Relaxed structures: Ima2 Ca2Al2O5(010) on P41212 SiO2(001)

1 cell of Ca2Al2O5(010) on 3 of SiO2(001), with [001] along [100]; the film is strained by +3.4% and −5.0% in the plane and −0.4% along its normal. The learned potential PET-MAD placed the film on the substrate, for up to three pairs of terminations. DFT then relaxed up to 6 Å on each side of the interface, with the rest of the substrate held and the rest of the film rigid, and the same atoms of each slab alone.

The interface (28 Al, 28 Ca, 136 O and 33 Si atoms), relaxed in r2SCAN+rVV10:
225
Lattice="4.9536 0 0 0 14.861 0 0 0 50.4" pbc="T T F"
O 4.165 1.311 6.574
O 4.165 6.264 6.574
O 4.165 11.218 6.574
Si 0.475 0.944 7.319
Si 0.475 5.897 7.319
Si 0.475 10.851 7.319
O 1.103 4.433 7.486
O 1.103 9.387 7.486
O 1.103 14.34 7.486
O 1.343 1.916 8.255
O 1.343 6.87 8.255
O 1.343 11.824 8.255
Si 1.529 3.457 8.705
Si 1.529 8.41 8.705
Si 1.529 13.364 8.705
O 3.064 3.669 9.142
O 3.064 8.622 9.142
O 3.064 13.576 9.142
O 0.587 3.775 9.984
O 0.587 8.728 9.984
O 0.587 13.682 9.984
Si 4 3.99 10.417
Si 4 8.944 10.417
Si 4 13.897 10.417
O 3.791 0.576 10.855
O 3.791 5.529 10.855
O 3.791 10.483 10.855
O 3.651 3.046 11.675
O 3.651 7.999 11.675
O 3.651 12.953 11.675
Si 3.441 1.513 12.125
Si 3.441 6.466 12.125
Si 3.441 11.42 12.125
O 1.908 1.302 12.575
O 1.908 6.256 12.575
O 1.908 11.21 12.575
O 4.385 1.174 13.389
O 4.385 6.128 13.389
O 4.385 11.082 13.389
Si 0.964 0.964 13.838
Si 0.964 5.918 13.838
Si 0.964 10.872 13.838
O 1.174 4.385 14.288
O 1.174 9.338 14.288
O 1.174 14.292 14.288
O 1.302 1.908 15.102
O 1.302 6.862 15.102
O 1.302 11.815 15.102
Si 1.513 3.441 15.552
Si 1.513 8.395 15.552
Si 1.513 13.348 15.552
O 3.046 3.651 16.002
O 3.046 8.605 16.002
O 3.046 13.559 16.002
O 0.569 3.779 16.816
O 0.569 8.733 16.816
O 0.569 13.687 16.816
Si 3.989 3.989 17.266
Si 3.989 8.943 17.266
Si 3.989 13.897 17.266
O 3.779 0.569 17.716
O 3.779 5.523 17.716
O 3.779 10.476 17.716
O 3.651 3.046 18.53
O 3.651 7.999 18.53
O 3.651 12.953 18.53
Si 3.441 1.513 18.98
Si 3.441 6.466 18.98
Si 3.441 11.42 18.98
O 1.883 11.206 19.327
O 1.901 1.378 19.465
O 1.935 6.19 19.484
O 4.36 1.048 20.206
O 4.415 6.216 20.254
O 4.383 11.089 20.255
Si 0.99 10.869 20.62
Si 0.936 0.963 20.69
Si 0.972 5.966 20.768
O 1.245 9.346 21.072
O 1.291 14.313 21.138
O 1.048 4.449 21.31
O 1.474 11.811 21.833
O 1.028 1.895 21.988
O 1.415 6.952 21.983
Si 1.647 13.325 22.344
Si 1.625 8.494 22.396
Si 1.286 3.401 22.514
O 2.841 3.381 22.921
O 3.118 8.817 22.927
O 3.14 13.559 22.889
O 4.18 11.204 23.409
O 0.663 8.944 23.618
O 0.649 13.504 23.624
O 0.329 3.666 23.791
Si 4.165 9.637 23.85
Si 4.155 12.758 23.865
Si 3.697 3.808 24.222
O 3.286 5.261 24.695
O 3.557 2.675 25.423
O 4.003 9.583 25.443
O 3.932 12.977 25.424
Ca 0.18 0.233 25.999
O 0.77 5.846 26.003
Al 2.478 5.921 26.127
O 2.639 0.147 26.181
O 2.706 7.672 26.597
Ca 0.147 7.753 26.634
O 2.35 11.34 26.555
Al 2.581 13.181 26.714
Al 2.739 1.805 26.752
Al 2.713 9.555 26.788
Ca 0.074 4.029 26.895
Ca 0.113 11.243 26.88
O 0.873 13.412 27.254
O 3.015 4.887 27.411
O 1.266 2.095 27.618
O 1.308 9.442 27.895
O 3.811 1.895 28.101
O 3.85 9.64 28.141
O 3.336 13.236 28.354
Al 0.083 13.355 28.827
O 0.217 7.325 29.036
Ca 2.643 7.77 29.095
Ca 2.665 3.699 29.23
O 0.279 4.088 29.185
Al 0.208 2.061 29.299
Al 0.196 9.241 29.335
Ca 2.658 11.164 29.431
Ca 2.701 0.378 29.482
O 0.386 11.791 29.545
O 0.315 0.042 29.579
Al 4.892 5.72 29.725
O 3.167 5.779 30.042
O 1.503 2.135 30.599
O 1.484 9.325 30.611
O 3.967 2.148 30.705
O 3.963 9.338 30.696
O 0.686 5.754 31.33
Al 2.444 5.754 31.609
O 2.752 11.578 31.741
O 2.752 14.79 31.738
Ca 0.2 0.438 31.881
Ca 0.201 11.069 31.879
Al 2.696 2.037 32.001
Al 2.696 9.47 32.002
Ca 0.2 3.638 32.122
Ca 0.199 7.869 32.123
O 2.754 4.149 32.264
O 2.752 7.359 32.266
Al 2.443 13.184 32.395
O 0.686 13.184 32.674
O 1.451 1.912 33.335
O 1.45 9.595 33.336
O 3.927 1.911 33.353
O 3.929 9.596 33.353
O 3.163 13.184 34.015
Al 4.92 13.184 34.294
O 0.275 4.147 34.426
O 0.275 7.359 34.423
Ca 2.678 3.639 34.565
Ca 2.676 7.869 34.566
Al 0.219 2.039 34.687
Al 0.219 9.467 34.686
Ca 2.676 0.439 34.809
Ca 2.677 11.069 34.807
O 0.277 11.579 34.949
O 0.275 14.789 34.951
Al 4.92 5.754 35.08
O 3.163 5.754 35.359
O 1.452 2.166 36.038
O 3.927 2.165 36.021
O 1.45 9.341 36.039
O 3.927 9.342 36.02
O 0.686 5.754 36.7
Al 2.444 5.754 36.98
O 2.752 11.578 37.111
O 2.752 14.79 37.108
Ca 0.201 11.069 37.25
Ca 0.2 0.438 37.251
Al 2.696 2.037 37.371
Al 2.696 9.47 37.372
Ca 0.2 3.638 37.492
Ca 0.199 7.869 37.494
O 2.754 4.149 37.634
O 2.752 7.359 37.636
Al 2.443 13.184 37.765
O 0.686 13.184 38.044
O 1.412 1.905 38.643
O 1.412 9.601 38.644
O 3.891 1.914 38.786
O 3.892 9.592 38.785
O 3.176 13.186 39.39
Al 4.94 13.185 39.685
O 0.268 4.185 39.756
O 0.269 7.331 39.755
Ca 2.69 3.692 39.866
Ca 2.69 7.82 39.868
Al 0.231 2.002 40.058
Al 0.23 9.493 40.059
Ca 2.702 0.423 40.236
Ca 2.701 11.084 40.232
O 0.309 11.572 40.343
O 0.308 14.802 40.341
Al 4.94 5.757 40.463
O 3.177 5.757 40.727
O 1.546 2.26 41.208
O 1.545 9.251 41.21
O 4.039 2.168 41.603
O 4.04 9.332 41.599
O 0.727 5.757 42.107
Al 2.503 5.758 42.356
O 2.899 11.629 42.499
O 2.904 14.719 42.492
Al 2.563 2.31 42.623
Al 2.563 9.207 42.625
Ca 0.248 0.346 42.755
Ca 0.247 11.157 42.751
Ca 0.221 3.68 42.973
O 2.855 4.15 42.986
O 2.854 7.361 42.996
Ca 0.22 7.829 42.988
Al 2.378 13.177 43.013
O 0.746 13.181 43.491
O 1.36 2.001 43.832
O 1.357 9.506 43.834

The strained slab of Ima2 Ca2Al2O5(010) alone (28 Al, 28 Ca and 70 O atoms), relaxed in r2SCAN+rVV10:
126
Lattice="4.9536 0 0 0 14.861 0 0 0 32" pbc="T T F"
O 3.921 2.124 6.845
O 4.024 9.466 6.852
O 0.642 5.803 7.164
Ca 0.192 0.411 7.493
Al 2.236 5.896 7.722
O 2.674 14.744 7.673
Ca 0.131 11.099 7.813
O 2.586 11.529 7.819
Ca 0.029 3.793 7.937
Ca 0.06 7.805 7.932
Al 2.82 1.67 8.085
Al 2.799 9.611 8.082
O 2.681 7.495 8.169
O 2.862 4.473 8.368
Al 2.349 13.166 8.378
O 0.564 13.259 8.549
O 1.298 1.947 8.939
O 1.315 9.557 9.105
O 3.8 1.82 9.512
O 3.823 9.654 9.516
O 3.111 13.214 9.979
Al 4.887 13.236 10.219
O 0.269 4.114 10.374
O 0.258 7.347 10.356
Ca 2.667 3.67 10.47
Ca 2.667 7.851 10.512
Al 0.205 2.053 10.625
Al 0.211 9.382 10.634
Ca 2.654 11.123 10.809
Ca 2.664 0.391 10.866
O 0.305 11.672 10.913
O 0.303 14.799 10.923
Al 4.917 5.731 11.024
O 3.161 5.755 11.316
O 1.504 2.153 11.906
O 1.495 9.346 11.925
O 3.983 2.164 12.048
O 3.98 9.325 12.043
O 0.69 5.752 12.655
Al 2.447 5.752 12.935
O 2.755 11.576 13.066
O 2.755 14.787 13.063
Ca 0.203 0.436 13.206
Ca 0.204 11.067 13.205
Al 2.699 2.034 13.327
Al 2.699 9.467 13.328
Ca 0.204 3.636 13.447
Ca 0.203 7.867 13.449
O 2.757 4.146 13.589
O 2.755 7.356 13.591
Al 2.447 13.182 13.72
O 0.689 13.182 13.999
O 1.454 1.909 14.66
O 3.931 1.909 14.679
O 1.454 9.593 14.661
O 3.932 9.594 14.678
O 3.166 13.182 15.34
Al 4.924 13.182 15.62
O 0.278 7.357 15.748
O 0.279 4.145 15.751
Ca 2.681 3.636 15.89
Ca 2.68 7.866 15.891
Al 0.222 2.037 16.013
Al 0.222 9.465 16.012
Ca 2.68 0.436 16.134
Ca 2.681 11.066 16.133
O 0.281 11.577 16.274
O 0.279 14.787 16.276
Al 4.924 5.751 16.405
O 3.166 5.752 16.684
O 3.931 2.162 17.346
O 3.931 9.34 17.345
O 1.455 2.163 17.363
O 1.454 9.339 17.364
O 0.69 5.752 18.026
Al 2.447 5.752 18.305
O 2.755 11.576 18.436
O 2.755 14.787 18.434
Ca 0.203 0.436 18.576
Ca 0.204 11.067 18.575
Al 2.699 2.034 18.697
Al 2.699 9.467 18.698
Ca 0.204 3.636 18.818
Ca 0.203 7.867 18.819
O 2.757 4.146 18.959
O 2.755 7.356 18.961
Al 2.447 13.182 19.09
O 0.689 13.182 19.369
O 1.416 1.903 19.968
O 1.416 9.599 19.969
O 3.895 1.912 20.112
O 3.896 9.589 20.111
O 3.18 13.184 20.715
Al 4.944 13.183 21.011
O 0.272 4.182 21.081
O 0.273 7.328 21.081
Ca 2.694 3.689 21.191
Ca 2.694 7.817 21.194
Al 0.234 1.999 21.384
Al 0.234 9.491 21.384
Ca 2.705 0.421 21.562
Ca 2.704 11.081 21.558
O 0.312 11.57 21.669
O 0.312 14.8 21.667
Al 4.944 5.755 21.788
O 3.181 5.755 22.052
O 1.549 2.258 22.534
O 1.549 9.248 22.535
O 4.043 2.165 22.928
O 4.044 9.329 22.924
O 0.73 5.755 23.433
Al 2.507 5.756 23.681
O 2.903 11.626 23.824
O 2.908 14.717 23.817
Al 2.567 2.307 23.949
Al 2.567 9.205 23.95
Ca 0.252 0.344 24.08
Ca 0.251 11.155 24.076
Ca 0.225 3.678 24.298
O 2.859 4.148 24.312
O 2.858 7.359 24.322
Ca 0.224 7.827 24.313
Al 2.382 13.174 24.338
O 0.75 13.179 24.816
O 1.364 1.999 25.157
O 1.361 9.504 25.159

The interface (28 Al, 28 Ca, 136 O and 33 Si atoms), relaxed in r2SCAN+rVV10:
225
Lattice="4.9536 0 0 0 14.861 0 0 0 51.2" pbc="T T F"
O 3.043 1.301 6.809
O 3.043 6.255 6.809
O 3.043 11.208 6.809
Si 1.907 0.943 7.734
Si 1.907 5.896 7.734
Si 1.907 10.85 7.734
O 1.261 4.457 8.034
O 1.261 9.41 8.034
O 1.261 14.364 8.034
O 1.221 1.936 8.806
O 1.221 6.889 8.806
O 1.221 11.843 8.806
Si 1.504 3.454 9.281
Si 1.504 8.407 9.281
Si 1.504 13.361 9.281
O 3.039 3.633 9.753
O 3.039 8.587 9.753
O 3.039 13.54 9.753
O 0.56 3.786 10.541
O 0.56 8.74 10.541
O 0.56 13.693 10.541
Si 3.986 3.989 11.009
Si 3.986 8.943 11.009
Si 3.986 13.896 11.009
O 3.769 0.571 11.452
O 3.769 5.525 11.452
O 3.769 10.479 11.452
O 3.651 3.046 12.273
O 3.651 7.999 12.273
O 3.651 12.953 12.273
Si 3.441 1.513 12.723
Si 3.441 6.466 12.723
Si 3.441 11.42 12.723
O 1.908 1.302 13.173
O 1.908 6.256 13.173
O 1.908 11.21 13.173
O 4.385 1.174 13.987
O 4.385 6.128 13.987
O 4.385 11.082 13.987
Si 0.964 0.964 14.437
Si 0.964 5.918 14.437
Si 0.964 10.872 14.437
O 1.174 4.385 14.887
O 1.174 9.338 14.887
O 1.174 14.292 14.887
O 1.302 1.908 15.701
O 1.302 6.862 15.701
O 1.302 11.815 15.701
Si 1.513 3.441 16.151
Si 1.513 8.395 16.151
Si 1.513 13.348 16.151
O 3.046 3.651 16.601
O 3.046 8.605 16.601
O 3.046 13.559 16.601
O 0.569 3.779 17.415
O 0.569 8.733 17.415
O 0.569 13.687 17.415
Si 3.989 3.989 17.864
Si 3.989 8.943 17.864
Si 3.989 13.897 17.864
O 3.779 0.569 18.314
O 3.779 5.523 18.314
O 3.779 10.476 18.314
O 3.651 3.046 19.128
O 3.651 7.999 19.128
O 3.651 12.953 19.128
Si 3.441 1.513 19.578
Si 3.441 6.466 19.578
Si 3.441 11.42 19.578
O 1.866 1.317 19.88
O 1.931 6.224 20.095
O 1.92 11.164 20.057
O 4.407 6.124 20.838
O 4.395 11.095 20.841
O 4.351 1.211 20.864
Si 0.962 0.934 21.149
Si 0.961 10.871 21.327
Si 0.967 5.929 21.361
O 1.125 14.227 21.471
O 1.157 4.405 21.89
O 1.114 9.362 21.868
O 1.453 1.826 22.395
O 1.286 6.892 22.616
O 1.32 11.855 22.563
Si 1.558 13.43 22.809
Si 1.553 3.316 23.001
Si 1.452 8.416 23.135
O 3.123 13.704 23.083
O 3.045 3.568 23.562
O 2.958 8.713 23.628
O 0.636 13.933 24.048
O 3.951 1.142 24.051
O 0.576 3.31 24.305
Si 4.029 14.383 24.254
O 0.489 8.681 24.412
Si 4.039 2.69 24.491
Si 3.9 8.581 24.949
O 3.571 7.194 25.721
O 3.45 13.934 25.662
O 3.635 9.847 25.972
O 3.653 2.821 26.06
Ca 2.403 11.881 26.765
O 0.017 12.068 26.858
O 0.094 0.652 26.992
Ca 2.386 0.88 27.075
Al 4.441 6.662 27.226
O 0.179 5.079 27.339
Al 4.795 2.38 27.405
Ca 2.371 4.535 27.442
Al 4.808 10.264 27.409
Al 4.564 13.766 27.354
O 0.155 8.27 27.559
Ca 2.368 8.511 27.626
O 2.885 13.745 27.976
O 1.302 2.653 28.275
O 3.062 6.505 28.336
O 1.298 10.446 28.399
O 3.692 2.531 28.697
O 3.674 10.312 28.702
O 0.359 13.823 29.048
Al 2.073 13.813 29.511
Ca 4.837 4.372 29.796
O 2.321 4.64 29.81
Al 2.365 2.769 29.931
O 2.283 8.292 29.907
Ca 4.818 8.577 29.961
Al 2.355 10.221 29.957
O 2.364 0.572 30.138
Ca 4.798 0.99 30.097
Al 2.219 6.468 30.115
Ca 4.799 11.839 30.067
O 2.399 12.279 30.252
O 0.4 6.442 30.543
O 1.042 2.763 31.152
O 1.056 10.149 31.208
O 3.551 2.809 31.305
O 3.562 10.091 31.318
O 2.828 6.454 31.901
Al 4.585 6.454 32.18
O 4.893 0.629 32.309
O 4.893 12.278 32.312
Ca 2.341 1.139 32.452
Ca 2.342 11.77 32.451
Al 4.837 2.737 32.572
Al 4.837 10.17 32.573
Ca 2.342 4.338 32.693
Ca 2.341 8.569 32.694
O 4.895 4.849 32.835
O 4.893 8.059 32.837
Al 4.585 13.884 32.966
O 2.827 13.885 33.245
O 1.115 2.611 33.925
O 3.592 2.612 33.906
O 1.117 10.297 33.924
O 3.592 10.296 33.907
O 0.351 13.885 34.586
Al 2.108 13.885 34.866
O 2.417 4.848 34.997
O 2.416 8.059 34.994
Ca 4.819 4.339 35.136
Ca 4.818 8.569 35.137
Al 2.36 2.739 35.258
Al 2.36 10.168 35.258
Ca 4.818 1.139 35.38
Ca 4.819 11.769 35.378
O 2.417 0.629 35.522
O 2.419 12.279 35.52
Al 2.108 6.454 35.651
O 0.351 6.454 35.93
O 1.115 2.865 36.592
O 3.593 2.866 36.609
O 1.115 10.043 36.591
O 3.592 10.042 36.61
O 2.828 6.454 37.271
Al 4.585 6.454 37.551
O 4.893 0.629 37.679
O 4.893 12.278 37.682
Ca 2.341 1.139 37.822
Ca 2.342 11.77 37.821
Al 4.837 2.737 37.943
Al 4.837 10.17 37.944
Ca 2.342 4.338 38.064
Ca 2.341 8.569 38.065
O 4.895 4.849 38.205
O 4.893 8.059 38.207
Al 4.585 13.884 38.336
O 2.827 13.885 38.615
O 3.554 2.605 39.214
O 3.554 10.302 39.215
O 1.079 2.615 39.358
O 1.08 10.292 39.356
O 0.364 13.886 39.961
O 2.41 4.885 40.327
O 2.411 8.031 40.327
Al 2.128 13.886 40.257
Ca 4.832 4.392 40.437
Ca 4.832 8.52 40.439
Al 2.372 2.702 40.63
Al 2.372 10.194 40.63
Ca 4.843 1.124 40.808
Ca 4.842 11.784 40.803
O 2.45 0.641 40.913
O 2.451 12.272 40.915
Al 2.128 6.458 41.034
O 0.365 6.457 41.298
O 3.687 2.96 41.779
O 3.687 9.951 41.781
O 1.227 2.868 42.174
O 1.228 10.032 42.17
O 2.868 6.458 42.679
Al 4.645 6.458 42.927
O 0.092 0.558 43.063
O 0.087 12.329 43.07
Al 4.705 3.01 43.195
Al 4.705 9.908 43.196
Ca 2.39 1.047 43.326
Ca 2.389 11.857 43.322
Ca 2.363 4.38 43.544
O 0.043 4.85 43.557
O 0.042 8.061 43.567
Ca 2.362 8.529 43.559
Al 4.52 13.877 43.584
O 2.888 13.881 44.062
O 3.502 2.701 44.403
O 3.499 10.207 44.405
